Relaxed structures from a DFT study of Al on Hf's site next to a vacancy of O in HfZrO4 (Pc); polar orthorhombic phase, Hf and Zr in alternate (001) planes, on the O site with 2 Hf and 2 Zr at a mean 2.19 Å

They can include metastable forms, forms that only their symmetry keeps from distorting, and reference structures, such as a clean host or a free molecule. Many lattices were held, and may come from another functional. Learned potentials proposed many of the starting structures, and made any amorphous part.

A supercell with the defect (1 Al, 23 Hf, 95 O and 24 Zr atoms, charge +2, net moment 1 μB), relaxed in HSE06:
143
Lattice="-5.2731 -10.1022 5.0861 -5.25 5.0511 -10.1482 5.2808 -5.0511 -10.1641" pbc="T T T"
Zr -0.099 -1.114 -17.847
O -1.372 0.195 -16.604
O -1.413 -4.874 -16.48
O -0.692 -2.175 -15.99
Hf 0.159 -3.869 -15.278
Hf -2.412 -1.18 -15.275
Hf -2.439 -6.219 -15.199
Al -4.843 -8.959 -15.008
O -3.805 -5.231 -13.952
O -1.175 -4.862 -13.969
O -3.801 -0.201 -13.98
O -1.184 0.191 -14.014
O -1.894 -2.172 -13.451
O -4.556 -7.955 -13.403
O -1.883 -7.216 -13.423
O -4.536 -2.878 -13.419
O 0.722 -2.851 -13.447
Zr 2.392 -3.772 -12.788
Zr -2.746 -8.889 -12.67
Zr -5.375 -6.259 -12.668
Zr -0.11 -6.229 -12.695
Zr -2.754 -3.854 -12.684
Zr -0.163 -1.141 -12.694
Zr -2.769 1.161 -12.717
O -4.016 -10.282 -11.422
O -1.389 -9.916 -11.401
O -4 -5.229 -11.402
O 1.411 -5.235 -11.425
O -1.33 -4.852 -11.417
O -4.034 -0.149 -11.411
O -1.414 0.18 -11.409
O -3.455 2.304 -10.993
O -3.324 -7.892 -10.868
O -5.972 -7.247 -10.861
O -0.68 -7.229 -10.889
O 2.08 -2.873 -10.913
O -3.333 -2.84 -10.883
O -5.989 -2.2 -10.858
O -0.664 -2.199 -10.882
Hf -2.448 -11.267 -10.164
Hf -5.05 -8.909 -10.155
Hf 0.182 -8.936 -10.172
Hf 0.222 -3.88 -10.154
Hf -5.087 1.193 -10.155
Hf -2.419 -6.209 -10.148
Hf -5.077 -3.888 -10.137
Hf -2.439 -1.185 -10.129
Hf 2.733 -6.367 -9.993
O 4.164 -4.898 -9.243
O -3.82 -10.281 -8.879
O -1.185 -9.899 -8.879
O -3.808 -5.226 -8.884
O 1.442 -5.19 -8.867
O -6.451 -4.877 -8.872
O -1.164 -4.86 -8.898
O -3.83 -0.137 -8.914
O -6.471 0.198 -8.877
O -1.186 0.18 -8.844
O -1.899 -12.25 -8.361
O 0.769 -7.867 -8.419
O -7.186 -7.249 -8.362
O -1.913 -7.239 -8.361
O -4.556 -2.857 -8.362
O 0.728 -2.816 -8.416
O -4.539 2.232 -8.397
O -4.545 -7.927 -8.342
O 3.351 -7.218 -8.284
O -7.228 -2.174 -8.313
O -1.929 -2.177 -8.343
Zr -0.131 -11.274 -7.66
Zr -2.78 -8.924 -7.589
Zr 2.463 -8.95 -7.587
Zr -5.439 -6.247 -7.604
Zr -0.165 -6.245 -7.609
Zr -2.798 -3.864 -7.603
Zr 2.481 -3.814 -7.618
Zr -5.442 -1.2 -7.611
Zr -0.162 -1.192 -7.57
Zr -2.789 1.173 -7.576
Zr -8.141 -3.848 -7.529
O -4.083 -0.171 -6.359
O -4.058 -10.286 -6.307
O 1.198 -10.284 -6.337
O -1.413 -10.063 -6.316
O -4.086 -5.224 -6.328
O 1.226 -5.245 -6.345
O -9.568 -5.068 -6.284
O -6.778 -4.901 -6.307
O -1.43 -4.895 -6.336
O -1.434 0.171 -6.225
O -0.593 -12.647 -5.803
O -3.358 -7.919 -5.794
O 1.909 -7.915 -5.8
O -6.017 -7.266 -5.788
O -0.742 -7.303 -5.835
O -3.383 -2.841 -5.806
O 1.902 -2.845 -5.849
O -6.044 -2.236 -5.81
O -0.736 -2.226 -5.805
O -3.357 2.192 -5.78
O -8.746 -2.813 -5.702
Hf -2.461 -6.244 -5.061
Hf -5.105 -3.882 -5.055
Hf 0.178 -3.914 -5.098
Hf -2.498 -11.241 -4.992
Hf -5.094 -8.915 -5.047
Hf 0.182 -8.928 -5.046
Hf -7.737 -6.249 -5.032
Hf -2.469 -1.228 -5.025
O -3.823 -10.262 -3.784
O -1.185 -9.944 -3.808
O -9.06 -5.171 -3.815
O -3.822 -5.233 -3.811
O -6.447 -4.878 -3.786
O -1.18 -4.901 -3.817
O -3.858 -0.169 -3.839
O -1.207 0.203 -3.548
O -1.916 -12.267 -3.264
O -4.555 -7.914 -3.272
O -7.204 -7.246 -3.271
O -1.918 -7.244 -3.273
O -4.538 -2.859 -3.286
O 0.734 -2.898 -3.346
O -1.893 -2.218 -3.293
Zr -2.787 -8.902 -2.491
Zr -5.418 -6.248 -2.518
Zr -0.141 -6.244 -2.521
Zr -2.777 -3.893 -2.54
Zr -0.059 -1.285 -2.524
O -4.043 -5.261 -1.252
O -4.066 -10.279 -1.221
O -1.407 -9.922 -1.248
O -1.402 -4.859 -1.25
O -0.827 -2.101 -0.755
O -3.384 -7.914 -0.706
O -6.008 -7.264 -0.716
O -3.361 -2.915 -0.726
Hf -2.449 -11.269 0.015
Hf -2.462 -6.24 0.017
Hf -5.108 -8.926 0.056
O -3.833 -10.293 1.309
O -3.864 -5.23 1.277
O -4.559 -7.881 1.764
